Relaxed structures from a DFT study of cyclo[CCHCHCHCH] adsorbed on Ni(111)

They can include metastable forms and reference structures, such as a clean host or a free molecule. Learned potentials proposed many of the starting structures, and made any amorphous part.

A slab (C5H4Ni64, net moment 38.6 μB), relaxed in rev-vdW-DF2 with the first 32 atoms held:
73
Lattice="9.8909 0 0 -4.9455 8.5658 0 0 0 22.5" pbc="T T F"
Ni 0 0 6
Ni 2.473 0 6
Ni 4.946 0 6
Ni 7.418 0 6
Ni -1.236 2.141 6
Ni 1.236 2.141 6
Ni 3.709 2.141 6
Ni 6.182 2.141 6
Ni -2.473 4.283 6
Ni 0 4.283 6
Ni 2.473 4.283 6
Ni 4.946 4.283 6
Ni -3.709 6.424 6
Ni -1.236 6.424 6
Ni 1.236 6.424 6
Ni 3.709 6.424 6
Ni 0 1.428 8.019
Ni 2.473 1.428 8.019
Ni 4.946 1.428 8.019
Ni 7.418 1.428 8.019
Ni -1.236 3.569 8.019
Ni 1.236 3.569 8.019
Ni 3.709 3.569 8.019
Ni 6.182 3.569 8.019
Ni -2.473 5.71 8.019
Ni 0 5.71 8.019
Ni 2.473 5.71 8.019
Ni 4.946 5.71 8.019
Ni -3.709 7.852 8.019
Ni -1.236 7.852 8.019
Ni 1.236 7.852 8.019
Ni 3.709 7.852 8.019
Ni 1.238 0.72 10.036
Ni 3.72 0.72 10.035
Ni 0.005 2.844 10.028
Ni 4.954 2.843 10.028
Ni 7.424 2.848 10.03
Ni -1.224 4.993 10.024
Ni 1.256 4.986 10.039
Ni 3.704 4.986 10.037
Ni 6.184 4.993 10.023
Ni -2.467 7.144 10.019
Ni 0.008 7.14 10.013
Ni 2.478 7.142 10.018
Ni 4.949 7.138 10.012
Ni 6.208 0.693 10.07
Ni 8.639 0.692 10.07
Ni 2.48 2.876 10.073
Ni 0.032 0.013 12.023
Ni 2.479 0.006 12.028
Ni 4.928 0.015 12.023
Ni -1.232 2.143 12.032
Ni 3.714 2.149 12.043
Ni 6.194 2.143 12.033
Ni 1.247 2.15 12.043
Ni -2.464 4.279 12.026
Ni -0.018 4.254 12.008
Ni 4.982 4.253 12.007
Ni -3.676 6.422 12.002
Ni -1.254 6.424 12.002
Ni 1.193 6.43 11.985
Ni 3.768 6.427 11.983
Ni 2.483 4.292 12.263
Ni 2.48 8.564 12.288
C 2.492 5.66 13.612
C 1.315 6.489 13.937
C 3.659 6.502 13.935
C 1.766 7.859 14.206
C 3.193 7.867 14.205
H 0.383 6.092 14.347
H 4.596 6.115 14.343
H 6.093 0.054 14.683
H 8.748 0.069 14.684

A slab (C5H4Ni64, net moment 38.6 μB), relaxed in rev-vdW-DF2 with the first 32 atoms held:
73
Lattice="9.8909 0 0 -4.9455 8.5658 0 0 0 22.5" pbc="T T F"
Ni 0 0 6
Ni 2.473 0 6
Ni 4.946 0 6
Ni 7.418 0 6
Ni -1.236 2.141 6
Ni 1.236 2.141 6
Ni 3.709 2.141 6
Ni 6.182 2.141 6
Ni -2.473 4.283 6
Ni 0 4.283 6
Ni 2.473 4.283 6
Ni 4.946 4.283 6
Ni -3.709 6.424 6
Ni -1.236 6.424 6
Ni 1.236 6.424 6
Ni 3.709 6.424 6
Ni 0 1.428 8.019
Ni 2.473 1.428 8.019
Ni 4.946 1.428 8.019
Ni 7.418 1.428 8.019
Ni -1.236 3.569 8.019
Ni 1.236 3.569 8.019
Ni 3.709 3.569 8.019
Ni 6.182 3.569 8.019
Ni -2.473 5.71 8.019
Ni 0 5.71 8.019
Ni 2.473 5.71 8.019
Ni 4.946 5.71 8.019
Ni -3.709 7.852 8.019
Ni -1.236 7.852 8.019
Ni 1.236 7.852 8.019
Ni 3.709 7.852 8.019
Ni 3.719 0.703 10.035
Ni 6.188 0.704 10.034
Ni 8.656 0.703 10.035
Ni 0.018 2.84 10.043
Ni 2.466 2.838 10.042
Ni 4.945 2.848 10.027
Ni 7.43 2.848 10.027
Ni -1.231 4.993 10.01
Ni 1.241 4.997 10.026
Ni 3.713 4.992 10.011
Ni 6.186 5 10.018
Ni -2.467 7.143 10.021
Ni 4.949 7.143 10.023
Ni 1.242 0.737 10.075
Ni 0.023 7.121 10.062
Ni 2.458 7.12 10.062
Ni 3.736 2.114 12.021
Ni 6.189 2.13 12.024
Ni 8.641 2.116 12.019
Ni -0.04 4.279 11.988
Ni 2.523 4.275 11.989
Ni 4.975 4.28 12.003
Ni 7.399 4.282 12.001
Ni -3.705 6.426 12.025
Ni -1.262 6.443 12.005
Ni 3.742 6.441 12.006
Ni -4.94 8.558 12.033
Ni -2.466 8.558 12.034
Ni 0.015 8.551 12.043
Ni 2.471 8.55 12.043
Ni 1.244 2.142 12.29
Ni 1.239 6.407 12.271
C 1.234 5.047 13.629
C 0.072 4.199 13.944
C 2.413 4.221 13.945
C 0.542 2.836 14.21
C 1.969 2.849 14.209
H -0.874 4.578 14.341
H 3.349 4.619 14.345
H -0.066 2.064 14.685
H 2.591 2.086 14.678

A slab (C5H4Ni64, net moment 38.6 μB), relaxed in rev-vdW-DF2 with the first 32 atoms held:
73
Lattice="9.8909 0 0 -4.9455 8.5658 0 0 0 22.5" pbc="T T F"
Ni 0 0 6
Ni 2.473 0 6
Ni 4.946 0 6
Ni 7.418 0 6
Ni -1.236 2.141 6
Ni 1.236 2.141 6
Ni 3.709 2.141 6
Ni 6.182 2.141 6
Ni -2.473 4.283 6
Ni 0 4.283 6
Ni 2.473 4.283 6
Ni 4.946 4.283 6
Ni -3.709 6.424 6
Ni -1.236 6.424 6
Ni 1.236 6.424 6
Ni 3.709 6.424 6
Ni 0 1.428 8.019
Ni 2.473 1.428 8.019
Ni 4.946 1.428 8.019
Ni 7.418 1.428 8.019
Ni -1.236 3.569 8.019
Ni 1.236 3.569 8.019
Ni 3.709 3.569 8.019
Ni 6.182 3.569 8.019
Ni -2.473 5.71 8.019
Ni 0 5.71 8.019
Ni 2.473 5.71 8.019
Ni 4.946 5.71 8.019
Ni -3.709 7.852 8.019
Ni -1.236 7.852 8.019
Ni 1.236 7.852 8.019
Ni 3.709 7.852 8.019
Ni 1.238 0.718 10.034
Ni 3.709 0.706 10.027
Ni 6.192 0.708 10.02
Ni 8.668 0.708 10.022
Ni 2.476 2.853 10.034
Ni 4.953 2.859 10.027
Ni 7.425 2.853 10.012
Ni -1.226 4.991 10.026
Ni 3.706 4.994 10.034
Ni 6.184 5.011 10.043
Ni -2.483 7.129 10.043
Ni 0.006 7.134 10.011
Ni 2.485 7.13 10.022
Ni 0.006 2.874 10.06
Ni 1.223 4.982 10.06
Ni 4.974 7.122 10.075
Ni 0.001 -0.001 12.032
Ni 2.468 0.024 12.019
Ni 4.966 0.015 12.002
Ni 3.713 2.14 12.027
Ni 6.18 2.118 12.003
Ni 8.667 2.104 12.005
Ni 1.241 2.15 12.043
Ni 7.403 4.244 11.993
Ni 2.468 4.275 12.043
Ni 4.922 4.276 12.018
Ni 1.277 6.433 12.004
Ni 3.712 6.424 12.032
Ni -1.207 6.458 11.99
Ni 2.483 8.561 12.026
Ni 0 4.283 12.265
Ni -3.699 6.42 12.29
C -1.165 4.964 13.632
C -2.479 4.378 13.946
C -1.294 6.397 13.945
C 6.462 5.466 14.205
C -2.706 6.697 14.203
H -0.483 7.013 14.344
H 7.272 3.373 14.353
H 5.49 5.325 14.679
H -3.058 7.618 14.668
